Relaxed structures from a DFT study of interstitial H near the interface of nitrided SiO2 on the polar faces of 4H-SiC

They can include metastable forms and reference structures, such as a clean host or a free molecule. Learned potentials proposed many of the starting structures, and made any amorphous part.

A periodic cell (C83H4N13O62Si122, charge -1), relaxed in r2SCAN:
284
Lattice="11.0972 0 0 -0.4268 11.089 0 -0.4669 -0.38 26.8402" pbc="T T T"
C 7.997 0.707 0.557
C 2.034 2.055 0.715
C 6.345 6.506 0.75
C 3.291 7.284 0.693
C 0.217 7.943 0.695
C 10.142 2.936 0.805
N 5.009 1.365 0.93
C 1.223 5.05 0.867
N 8.381 8.777 0.887
N 5.412 9.557 0.866
N 2.455 10.238 0.941
N 10.548 10.961 0.898
N 7.099 3.596 0.977
N 4.199 4.274 0.97
N 9.255 5.813 1.009
Si 9.738 1.129 1.314
Si 5.033 7.843 1.279
Si 1.999 8.541 1.34
Si 10.052 9.279 1.3
Si 7.111 10.001 1.253
Si 1.582 0.315 1.357
Si 6.684 1.892 1.362
Si 3.763 2.578 1.365
Si 0.773 3.324 1.433
Si 8.782 4.125 1.437
Si 5.847 4.766 1.435
Si 2.951 5.506 1.425
Si 8.053 7.065 1.402
Si 4.144 10.746 1.364
Si -0.153 6.239 1.469
C 1.581 0.362 3.247
C 9.689 1.118 3.215
C 6.712 1.84 3.247
C 4.997 7.756 3.195
C 1.996 8.481 3.232
C 10.128 9.223 3.211
C 7.133 10.013 3.183
C 4.145 10.715 3.249
C 3.716 2.575 3.259
C 0.751 3.318 3.296
C 8.834 4.071 3.3
C 5.858 4.812 3.3
C 2.886 5.548 3.292
C -0.116 6.27 3.317
C 7.982 7.04 3.276
Si 8.841 10.469 3.847
Si 6.279 0.121 3.879
Si 3.29 0.851 3.891
Si 0.304 1.587 3.887
Si 8.41 2.335 3.892
Si 5.428 3.072 3.901
Si 2.458 3.812 3.915
Si 10.55 4.543 3.925
Si 7.559 5.311 3.923
Si 4.586 6.045 3.905
Si 1.594 6.768 3.91
Si 9.692 7.52 3.906
Si 6.702 8.279 3.859
Si 3.714 8.987 3.865
Si 0.725 9.721 3.875
C 6.276 0.111 5.777
C 3.29 0.847 5.782
C 0.301 1.582 5.775
C 8.413 2.325 5.781
C 5.432 3.068 5.785
C 2.448 3.81 5.795
C 10.549 4.544 5.8
C 7.557 5.298 5.8
C 4.58 6.037 5.79
C 1.588 6.764 5.797
C 9.688 7.51 5.79
C 6.695 8.256 5.766
C 3.711 8.977 5.77
C 0.727 9.71 5.769
C 8.837 10.454 5.75
Si 1.581 0.343 6.397
Si 9.69 1.083 6.393
Si 6.707 1.832 6.414
Si 3.727 2.574 6.41
Si 0.736 3.31 6.408
Si 8.833 4.058 6.407
Si 5.851 4.797 6.422
Si 2.876 5.537 6.418
Si -0.128 6.277 6.413
Si 7.979 7.022 6.418
Si 4.994 7.756 6.418
Si 2.008 8.485 6.422
Si 10.117 9.231 6.41
Si 7.128 9.971 6.404
Si 4.141 10.701 6.41
C 1.58 0.33 8.271
C 9.688 1.072 8.267
C 6.704 1.828 8.296
C 3.729 2.57 8.283
C 0.733 3.307 8.284
C 8.826 4.056 8.275
C 5.845 4.787 8.305
C 2.875 5.53 8.292
C -0.134 6.275 8.287
C 7.979 7.011 8.307
C 4.99 7.743 8.305
C 2.003 8.476 8.317
C 10.116 9.226 8.3
C 7.125 9.96 8.293
C 4.137 10.692 8.301
Si 7.984 0.594 8.931
Si 4.994 1.331 8.934
Si 2.028 2.045 8.882
Si 10.091 2.804 8.867
Si 7.129 3.557 8.933
Si 1.163 5.062 8.899
Si 9.266 5.77 8.936
Si 6.269 6.511 8.946
Si 8.409 8.737 8.94
Si 5.418 9.459 8.945
Si -0.548 10.949 8.933
Si 4.14 4.292 8.95
Si 3.286 7.243 8.962
Si 0.289 7.988 8.955
Si 2.426 10.2 8.952
C 2.03 2.026 10.734
C 10.082 2.796 10.713
C -0.119 -0.139 10.833
C 7.983 0.591 10.82
C 4.985 1.323 10.818
C 7.136 3.553 10.817
C 1.165 5.069 10.759
C 9.269 5.76 10.835
C 6.271 6.501 10.835
C 8.408 8.737 10.828
C 5.409 9.441 10.838
C 4.141 4.285 10.851
C 3.276 7.228 10.866
C 0.273 7.978 10.86
C 2.415 10.188 10.856
Si 0.727 3.294 11.159
Si 9.7 1.102 11.439
Si 6.691 1.829 11.438
Si 8.859 4.021 11.441
Si 7.983 7.005 11.443
Si 1.578 0.353 11.498
Si 3.69 2.551 11.453
Si 5.862 4.772 11.481
Si 2.85 5.497 11.515
Si -0.125 6.236 11.502
Si 4.984 7.706 11.504
Si 1.979 8.454 11.493
Si 10.108 9.239 11.482
Si 7.113 9.958 11.455
Si 4.134 10.683 11.456
C 0.728 3.287 12.881
C 9.712 1.127 13.334
C 6.669 1.831 13.291
C 3.659 2.545 13.334
C 7.99 7.011 13.303
C 7.101 9.963 13.336
C 4.126 10.66 13.333
C 8.895 4.002 13.355
C 5.906 4.765 13.369
C 4.967 7.671 13.417
C 1.959 8.439 13.373
C 10.095 9.267 13.388
C 1.571 0.366 13.472
C 2.838 5.453 13.463
C -0.131 6.209 13.457
Si 6.24 0.114 13.941
Si 0.346 1.792 13.898
Si 8.379 2.312 13.922
Si 2.216 3.68 13.902
Si -0.382 4.334 13.91
Si 7.647 5.276 13.922
Si 3.682 8.933 13.926
Si 3.313 0.829 13.991
Si 5.382 3.065 14
Si 9.664 7.538 13.974
Si 6.69 8.219 13.976
Si 8.786 10.513 13.954
Si 4.595 5.891 14.108
Si 1.572 6.686 14.101
Si 0.702 9.701 14.065
C 0.726 3.244 15.2
O 7.958 5.413 15.529
H 6.709 8.222 15.454
O 3.478 8.906 15.546
O 3.579 0.847 15.613
O 8.357 2.145 15.559
O 8.525 10.704 15.588
N 6.265 0.345 15.678
N 5.235 3.018 15.69
O 4.746 5.608 15.705
N 9.486 7.743 15.687
N 0.712 9.404 15.812
N 1.627 6.778 15.88
Si 7.869 0.715 16.193
Si 4.993 1.43 16.253
H 0.71 3.214 16.289
Si 2.12 8.428 16.291
Si 8.964 6.277 16.451
O 10.356 5.425 16.72
Si 10.452 8.761 16.709
Si 5.305 4.548 16.933
Si 0.601 6.249 17.194
H 6.652 4.02 17.278
O 0.017 7.68 17.735
O 7.867 0.845 17.773
O 8.195 6.686 17.767
O 2.56 8.474 17.818
O 9.753 9.691 17.843
O 4.863 1.412 17.878
O 4.086 3.908 17.91
O 5.589 5.895 17.994
O 1.15 5.676 18.633
Si 6.82 6.652 18.622
Si 4.056 2.543 18.743
O 0.296 0.661 18.807
O 6.377 8.208 18.802
O 2.527 2.03 18.968
Si 10.002 10.502 19.215
Si 7.639 0.531 19.327
Si 2.499 8.901 19.353
O 2.092 10.463 19.415
Si 1.732 0.783 19.561
O 5.95 10.652 19.623
O 9.006 -0.169 19.797
O 3.994 8.823 19.937
Si 5.581 9.087 19.874
O 7.409 6.039 20.018
Si 0.691 6.441 20.026
O 7.552 1.938 20.104
O 10.148 6.358 20.131
O 1.475 7.881 20.106
O 4.681 2.645 20.233
O -0.396 9.848 20.57
Si 8.793 5.712 20.777
O 8.921 4.088 20.945
O 1.392 0.919 21.161
O 6.093 8.586 21.324
Si 7.952 2.861 21.369
O 1.18 5.693 21.389
Si 5.156 2.605 21.757
Si 0.195 10.728 21.821
O 6.537 3.445 21.929
O 7.59 10.515 22.194
O 5.525 1.101 22.256
O 8.623 6.337 22.253
O 8.681 1.949 22.509
Si 6.612 9.315 22.64
O 3.977 3.106 22.737
O 10.523 0.11 22.786
O 1.257 9.961 22.788
Si 8.973 0.431 23.006
Si 1.298 5.807 22.986
O 2.357 6.942 23.442
O 1.84 4.396 23.532
Si 7.755 6.716 23.532
O 5.38 9.902 23.499
Si 5.29 0.322 23.649
O 7.383 8.274 23.565
O 6.423 5.798 23.655
O -0.085 6.15 23.741
O 3.711 0.277 23.889
Si 3.192 3.678 24.015
Si 2.034 10.39 24.148
O 8.598 0.108 24.572
O 4.222 4.702 24.736
O 4.591 7.345 24.713
Si 5.31 5.892 24.812
Si 2.993 7.547 24.788
O 6.099 1.009 24.895
O 8.647 6.55 24.852
O 2.571 9.084 24.913
O 1.503 0.15 25.129
O 2.647 2.569 25.07
Si 10.143 6.07 25.1
O -0.049 2.177 25.21
O 8.267 2.438 25.379
Si 7.594 0.939 25.547
O 10.013 4.49 25.474
Si 1.43 1.672 25.678
Si 9.75 2.937 25.833
O 2.525 6.719 26.115
O -0.263 7.157 26.125
O 6.133 5.857 26.199
H 0.8 4.674 26.617

A periodic cell (C83H4N13O62Si122, charge +1), relaxed in r2SCAN:
284
Lattice="11.0972 0 0 -0.4268 11.089 0 -0.4669 -0.38 26.8402" pbc="T T T"
C 7.989 0.692 0.556
C 2.032 2.055 0.701
C 3.289 7.277 0.698
C 0.211 7.942 0.687
C 10.129 2.93 0.792
C 6.338 6.505 0.753
N 5.007 1.371 0.922
C 1.216 5.053 0.862
N 8.375 8.779 0.884
N 5.406 9.558 0.864
N 2.451 10.244 0.938
N 10.545 10.966 0.894
N 7.096 3.6 0.967
N 4.194 4.279 0.964
N 9.253 5.817 0.998
Si 9.733 1.127 1.316
Si 5.028 7.845 1.286
Si 1.995 8.544 1.331
Si 10.047 9.283 1.296
Si 7.104 9.996 1.262
Si 1.579 0.318 1.36
Si 6.68 1.897 1.359
Si 3.761 2.583 1.363
Si 0.765 3.327 1.423
Si 8.778 4.13 1.431
Si 5.843 4.769 1.438
Si 2.944 5.507 1.431
Si 8.05 7.069 1.4
Si 4.14 10.751 1.365
Si -0.157 6.244 1.469
C 1.579 0.375 3.247
C 9.684 1.129 3.215
C 6.71 1.852 3.245
C 4.994 7.768 3.199
C 1.994 8.492 3.227
C 10.126 9.234 3.208
C 7.129 10.023 3.187
C 4.143 10.728 3.249
C 3.712 2.587 3.257
C 0.746 3.328 3.288
C 8.832 4.083 3.296
C 5.855 4.822 3.301
C 2.882 5.558 3.295
C -0.119 6.283 3.317
C 7.979 7.051 3.274
Si 8.838 10.482 3.847
Si 6.276 0.135 3.88
Si 3.287 0.866 3.891
Si 0.301 1.601 3.885
Si 8.407 2.349 3.891
Si 5.425 3.085 3.901
Si 2.453 3.824 3.913
Si 10.547 4.557 3.922
Si 7.556 5.324 3.921
Si 4.583 6.058 3.906
Si 1.591 6.782 3.908
Si 9.689 7.534 3.904
Si 6.7 8.292 3.861
Si 3.71 9.002 3.864
Si 0.722 9.734 3.872
C 6.275 0.136 5.781
C 3.289 0.872 5.786
C 0.299 1.606 5.777
C 8.411 2.349 5.783
C 5.43 3.091 5.789
C 2.446 3.832 5.797
C 10.548 4.567 5.801
C 7.556 5.322 5.802
C 4.579 6.061 5.793
C 1.587 6.789 5.798
C 9.687 7.535 5.791
C 6.694 8.28 5.769
C 3.71 9.002 5.772
C 0.726 9.734 5.77
C 8.835 10.478 5.753
Si 1.58 0.369 6.396
Si 9.689 1.109 6.392
Si 6.705 1.858 6.414
Si 3.726 2.599 6.41
Si 0.734 3.334 6.408
Si 8.832 4.083 6.406
Si 5.851 4.822 6.42
Si 2.874 5.561 6.415
Si -0.129 6.302 6.409
Si 7.978 7.048 6.416
Si 4.993 7.782 6.416
Si 2.007 8.512 6.419
Si 10.116 9.256 6.408
Si 7.128 9.997 6.404
Si 4.14 10.728 6.41
C 1.582 0.367 8.278
C 9.687 1.107 8.273
C 6.704 1.864 8.306
C 3.73 2.605 8.291
C 0.734 3.339 8.291
C 8.825 4.091 8.281
C 5.846 4.823 8.312
C 2.875 5.564 8.296
C -0.135 6.31 8.288
C 7.979 7.046 8.312
C 4.99 7.779 8.31
C 2.004 8.513 8.32
C 10.117 9.261 8.304
C 7.125 9.996 8.3
C 4.137 10.729 8.309
Si -0.12 -0.103 8.931
Si 7.984 0.631 8.931
Si 4.995 1.369 8.936
Si 2.031 2.082 8.886
Si 10.091 2.84 8.867
Si 7.129 3.595 8.935
Si 4.142 4.33 8.947
Si 1.161 5.098 8.892
Si 9.266 5.808 8.932
Si 6.27 6.549 8.944
Si 0.29 8.024 8.95
Si 8.41 8.774 8.937
Si 5.418 9.497 8.944
Si 3.285 7.282 8.956
Si 2.427 10.238 8.95
C 10.083 2.842 10.72
C -0.114 -0.092 10.839
C 7.984 0.638 10.833
C 4.989 1.372 10.835
C 2.04 2.075 10.751
C 7.135 3.603 10.834
C 1.162 5.113 10.758
C 9.269 5.807 10.84
C 6.272 6.55 10.845
C 8.411 8.783 10.834
C 5.41 9.489 10.848
C 4.143 4.335 10.862
C 3.276 7.277 10.869
C 0.276 8.024 10.864
C 2.419 10.235 10.865
Si 0.729 3.341 11.157
Si 9.705 1.15 11.437
Si 6.696 1.878 11.439
Si 8.863 4.071 11.44
Si 7.987 7.054 11.441
Si 1.584 0.401 11.496
Si 3.7 2.606 11.461
Si 5.862 4.828 11.481
Si 2.841 5.548 11.495
Si -0.124 6.284 11.494
Si 4.982 7.758 11.496
Si 1.98 8.503 11.491
Si 10.113 9.287 11.474
Si 7.117 10.003 11.453
Si 4.135 10.732 11.458
C 0.73 3.339 12.884
C 9.72 1.179 13.342
C 6.679 1.89 13.315
C 7.994 7.067 13.311
C 7.107 10.015 13.345
C 3.683 2.619 13.378
C 8.898 4.06 13.365
C 5.9 4.839 13.407
C 2.821 5.514 13.446
C 4.963 7.732 13.428
C 1.962 8.5 13.383
C 10.105 9.322 13.389
C 4.13 10.721 13.352
C 1.583 0.427 13.491
C -0.131 6.266 13.462
Si 6.251 0.162 13.933
Si 0.353 1.848 13.904
Si 8.403 2.369 13.927
Si 2.207 3.746 13.899
Si -0.377 4.393 13.909
Si 7.662 5.34 13.932
Si 3.678 8.996 13.937
Si 8.8 10.562 13.946
Si 3.322 0.893 13.997
Si 5.416 3.133 13.985
Si 9.671 7.597 13.965
Si 6.694 8.272 13.979
Si 4.548 5.973 14.063
Si 1.566 6.753 14.097
Si 0.706 9.761 14.069
C 0.729 3.306 15.206
H 6.709 8.269 15.462
O 3.619 0.968 15.633
O 8.374 2.2 15.574
O 7.955 5.464 15.553
O 3.481 8.979 15.566
O 8.55 10.744 15.592
N 6.294 0.402 15.688
O 4.557 5.686 15.718
N 9.496 7.801 15.685
N 5.362 3.097 15.766
N 0.713 9.469 15.827
N 1.639 6.845 15.887
Si 7.914 0.759 16.183
Si 5.047 1.448 16.263
H 0.708 3.284 16.296
Si 2.119 8.499 16.302
Si 8.999 6.333 16.433
Si 5.029 4.498 16.728
O 10.376 5.469 16.709
Si -0.639 8.813 16.712
Si 0.612 6.303 17.187
O 6.137 5.142 17.737
O 0.01 7.723 17.747
O 7.881 0.884 17.773
O 8.253 6.753 17.778
O 2.544 8.566 17.841
O 4.87 1.472 17.899
O 3.941 3.93 17.878
O 9.752 9.747 17.855
Si 6.903 6.325 18.529
O 1.175 5.701 18.612
Si 4.01 2.567 18.719
O 5.995 7.658 18.692
O 0.419 0.658 18.837
Si 10.069 10.533 19.222
Si 7.665 0.391 19.274
O 2.607 2.064 19.269
Si 2.494 8.892 19.402
O 6.122 10.311 19.38
O 2.185 10.478 19.564
Si 1.773 0.757 19.721
O 9.107 -0.019 19.819
Si 5.578 8.801 19.757
H 5.956 2.348 19.898
O 7.444 5.767 19.943
Si 0.693 6.409 20.029
O 3.99 8.752 19.982
O 7.324 1.79 20.118
O 4.988 2.668 20.146
O 10.148 6.234 20.122
O 1.451 7.867 20.115
O -0.374 9.817 20.558
Si 8.825 5.527 20.759
O 8.956 3.884 20.873
O 6.231 8.384 21.166
O 1.348 0.874 21.287
Si 7.973 2.71 21.375
O 1.192 5.667 21.386
Si 5.185 2.604 21.883
Si 0.185 10.622 21.88
O 6.597 3.372 21.977
O 7.571 10.394 22.117
O 5.462 1.069 22.237
O 8.577 6.122 22.227
O 8.688 1.769 22.457
Si 6.605 9.164 22.515
O 3.906 3.16 22.625
O 10.493 -0.076 22.838
O 1.258 9.845 22.809
Si 8.946 0.256 23.01
Si 1.269 5.792 22.993
O 5.315 9.775 23.267
O 2.332 6.916 23.445
O 1.795 4.37 23.533
Si 7.738 6.59 23.508
O 7.363 8.15 23.468
Si 5.273 0.182 23.601
O 6.401 5.687 23.652
O -0.123 6.129 23.725
O 3.702 0.186 23.85
Si 3.144 3.656 24.002
Si 2.022 10.317 24.17
O 8.548 -0.045 24.557
O 4.215 4.632 24.705
O 4.586 7.288 24.654
O 6.107 0.843 24.829
Si 5.293 5.837 24.813
O 8.627 6.503 24.83
Si 2.992 7.499 24.793
O 2.583 9.036 24.949
O 2.644 2.493 24.998
O 1.496 0.106 25.118
Si 10.124 6.033 25.106
O -0.056 2.135 25.192
O 8.28 2.326 25.323
O 9.986 4.443 25.441
Si 7.589 0.839 25.542
Si 1.42 1.632 25.67
Si 9.736 2.888 25.817
O 2.551 6.664 26.116
O -0.281 7.132 26.114
O 6.102 5.834 26.198
H 0.796 4.681 26.612

A periodic cell (C83H4N13O62Si122, net moment 1 μB), relaxed in r2SCAN:
284
Lattice="11.0972 0 0 -0.4268 11.089 0 -0.4669 -0.38 26.8402" pbc="T T T"
C 7.99 0.706 0.568
C 2.035 2.076 0.704
C 3.289 7.298 0.701
C 0.209 7.954 0.673
C 10.134 2.951 0.795
C 6.348 6.527 0.754
N 5.008 1.385 0.928
C 1.215 5.068 0.858
N 8.376 8.793 0.891
N 5.409 9.574 0.871
N 2.452 10.258 0.942
N 10.546 10.98 0.898
N 7.096 3.613 0.973
N 4.195 4.292 0.974
N 9.249 5.832 1.009
Si 9.734 1.145 1.313
Si 5.031 7.861 1.282
Si 1.995 8.559 1.331
Si 10.049 9.296 1.29
Si 7.106 10.013 1.262
Si 1.581 0.337 1.352
Si 6.683 1.908 1.358
Si 3.761 2.597 1.363
Si 0.767 3.342 1.421
Si 8.778 4.143 1.431
Si 5.845 4.785 1.431
Si 2.945 5.523 1.425
Si 8.051 7.084 1.41
Si 4.142 10.765 1.363
Si -0.158 6.258 1.459
C 1.58 0.387 3.246
C 9.687 1.14 3.217
C 6.711 1.862 3.248
C 4.995 7.778 3.2
C 1.992 8.503 3.229
C 10.128 9.244 3.208
C 7.13 10.032 3.191
C 3.714 2.597 3.26
C 0.748 3.34 3.29
C 8.832 4.093 3.299
C 5.857 4.835 3.3
C 2.883 5.569 3.294
C -0.118 6.294 3.313
C 7.982 7.062 3.283
C 4.143 10.738 3.251
Si 8.84 10.491 3.845
Si 6.277 0.144 3.88
Si 3.288 0.875 3.89
Si 0.303 1.611 3.884
Si 8.409 2.358 3.891
Si 5.427 3.096 3.899
Si 2.454 3.834 3.912
Si 10.549 4.567 3.92
Si 7.558 5.333 3.922
Si 4.584 6.067 3.904
Si 1.591 6.791 3.906
Si 9.693 7.543 3.905
Si 6.7 8.301 3.863
Si 3.711 9.01 3.863
Si 0.723 9.745 3.87
C 6.276 0.14 5.782
C 3.29 0.876 5.786
C 0.301 1.61 5.777
C 8.412 2.353 5.784
C 5.432 3.096 5.789
C 2.447 3.837 5.797
C 10.549 4.572 5.801
C 7.557 5.326 5.804
C 4.579 6.064 5.793
C 1.587 6.793 5.798
C 9.689 7.538 5.793
C 6.695 8.283 5.772
C 3.711 9.005 5.772
C 0.727 9.739 5.771
C 8.837 10.482 5.753
Si 1.581 0.373 6.396
Si 9.69 1.112 6.391
Si 6.707 1.862 6.414
Si 3.727 2.603 6.41
Si 0.736 3.338 6.407
Si 8.833 4.086 6.406
Si 5.851 4.826 6.421
Si 2.875 5.565 6.415
Si -0.128 6.305 6.41
Si 7.979 7.051 6.417
Si 4.994 7.785 6.417
Si 2.007 8.515 6.419
Si 10.118 9.259 6.408
Si 7.129 10 6.404
Si 4.141 10.73 6.409
C 1.582 0.365 8.278
C 9.689 1.105 8.272
C 6.704 1.862 8.305
C 3.731 2.604 8.29
C 0.735 3.339 8.29
C 8.826 4.089 8.28
C 5.846 4.821 8.312
C 2.876 5.562 8.297
C -0.133 6.307 8.29
C 7.98 7.043 8.312
C 4.991 7.776 8.311
C 2.005 8.51 8.32
C 10.118 9.259 8.304
C 7.125 9.993 8.299
C 4.138 10.726 8.308
Si -0.119 -0.106 8.931
Si 7.985 0.628 8.93
Si 4.995 1.365 8.936
Si 2.031 2.079 8.886
Si 10.093 2.838 8.867
Si 7.13 3.592 8.935
Si 1.163 5.096 8.896
Si 9.267 5.804 8.935
Si 6.271 6.546 8.946
Si 8.411 8.771 8.938
Si 5.418 9.493 8.944
Si 4.142 4.327 8.951
Si 3.286 7.278 8.959
Si 0.291 8.021 8.951
Si 2.427 10.235 8.951
C 2.038 2.067 10.748
C 10.085 2.834 10.718
C -0.114 -0.101 10.838
C 7.985 0.63 10.827
C 4.988 1.363 10.832
C 7.136 3.594 10.832
C 1.165 5.106 10.763
C 9.27 5.798 10.841
C 6.273 6.541 10.845
C 8.411 8.775 10.833
C 5.409 9.48 10.845
C 4.144 4.326 10.864
C 3.277 7.268 10.871
C 0.277 8.014 10.862
C 2.418 10.226 10.864
Si 0.729 3.333 11.16
Si 9.705 1.141 11.434
Si 6.697 1.867 11.438
Si 8.863 4.06 11.442
Si 7.988 7.045 11.445
Si 1.583 0.392 11.499
Si 3.698 2.595 11.462
Si 5.864 4.818 11.486
Si 2.846 5.539 11.507
Si -0.123 6.275 11.5
Si 4.984 7.747 11.5
Si 1.98 8.493 11.493
Si 10.114 9.275 11.475
Si 7.115 9.995 11.451
Si 4.135 10.722 11.459
C 0.731 3.328 12.886
C 9.72 1.167 13.334
C 6.679 1.873 13.307
C 7.995 7.054 13.312
C 7.103 10.004 13.336
C 4.128 10.706 13.348
C 3.678 2.599 13.371
C 8.898 4.042 13.364
C 5.905 4.82 13.404
C 4.966 7.717 13.428
C 1.961 8.484 13.38
C 10.106 9.303 13.384
C 1.581 0.413 13.488
C 2.83 5.501 13.463
C -0.131 6.252 13.465
Si 6.244 0.15 13.941
Si 0.35 1.835 13.904
Si 8.399 2.35 13.929
Si 2.208 3.73 13.905
Si -0.38 4.379 13.913
Si 7.666 5.325 13.935
Si 3.678 8.979 13.933
Si 8.8 10.545 13.93
Si 3.321 0.876 14.004
Si 5.412 3.108 13.979
Si 9.669 7.582 13.98
Si 6.696 8.262 13.98
Si 4.567 5.957 14.085
Si 1.566 6.737 14.108
Si 0.705 9.746 14.069
C 0.724 3.292 15.209
O 7.98 5.452 15.544
H 6.711 8.266 15.46
O 3.611 0.935 15.636
O 8.372 2.168 15.571
O 3.48 8.956 15.557
O 8.554 10.714 15.564
N 6.282 0.386 15.69
N 5.343 3.056 15.734
O 4.636 5.677 15.737
N 9.492 7.792 15.698
N 0.715 9.456 15.819
N 1.63 6.828 15.892
Si 7.915 0.719 16.175
Si 5.029 1.433 16.293
H 0.705 3.266 16.298
Si 2.118 8.482 16.302
Si 8.973 6.34 16.466
Si 5.052 4.435 16.727
Si -0.638 8.811 16.717
O 10.353 5.481 16.768
Si 0.61 6.303 17.216
O 6.288 4.857 17.698
O 7.932 0.761 17.755
O 3.909 3.963 17.827
O 8.138 6.764 17.765
O 0.028 7.735 17.752
O 2.564 8.546 17.828
O 9.744 9.729 17.849
O 4.849 1.525 17.92
O 1.2 5.723 18.633
Si 6.965 6.018 18.59
O 0.341 0.641 18.843
Si 3.981 2.646 18.775
O 6.4 9.636 18.835
O 5.818 7.076 18.99
Si 7.591 -0.044 19.107
O 2.511 2.061 19.067
Si 10.028 10.496 19.245
Si 2.546 8.925 19.379
O 2.186 10.499 19.495
Si 1.747 0.775 19.644
H 5.89 1.181 19.576
Si 5.62 8.505 19.709
O 9.019 -0.187 19.825
O 7.731 5.429 19.875
O 4.053 8.782 19.923
O 6.672 0.876 20.048
Si 0.781 6.449 20.063
O 1.532 7.901 20.13
O 4.715 2.84 20.202
O 10.248 6.363 20.211
O -0.355 9.817 20.571
Si 8.958 5.659 20.912
O 1.376 0.895 21.229
O 6.263 8.432 21.182
O 1.301 5.679 21.394
Si 8.204 2.898 21.487
O 9.232 4.188 21.553
Si 5.221 2.728 21.753
O 6.677 3.428 21.843
Si 0.204 10.668 21.862
O 8.443 6.619 22.096
O 7.574 10.441 22.205
O 5.415 1.22 22.276
Si 6.538 9.259 22.53
O 8.681 1.846 22.647
O 4.053 3.32 22.701
O 10.511 -0.016 22.812
O 1.279 9.911 22.812
Si 1.317 5.808 23.002
Si 8.967 0.311 23.059
O 5.191 9.878 23.153
Si 7.678 6.775 23.496
O 2.335 6.971 23.464
Si 5.243 0.296 23.57
O 1.854 4.416 23.588
O 6.413 5.762 23.649
O 7.159 8.285 23.63
O -0.111 6.126 23.685
O 3.686 0.284 23.917
Si 3.226 3.712 24.034
Si 2.027 10.382 24.18
O 8.632 -0.018 24.628
O 8.653 6.599 24.746
O 4.588 7.343 24.708
O 6.136 0.822 24.834
O 4.233 4.704 24.826
Si 5.32 5.898 24.831
Si 2.994 7.557 24.808
O 2.678 2.549 25.03
O 2.581 9.093 24.96
O 1.476 0.156 25.128
Si 10.12 6.069 25.058
O -0.037 2.216 25.201
O 8.264 2.358 25.369
O 9.938 4.496 25.447
Si 7.606 0.851 25.545
Si 1.438 1.69 25.662
Si 9.728 2.929 25.812
O 2.523 6.721 26.125
O -0.287 7.148 26.099
O 6.169 5.907 26.202
H 0.791 4.696 26.607
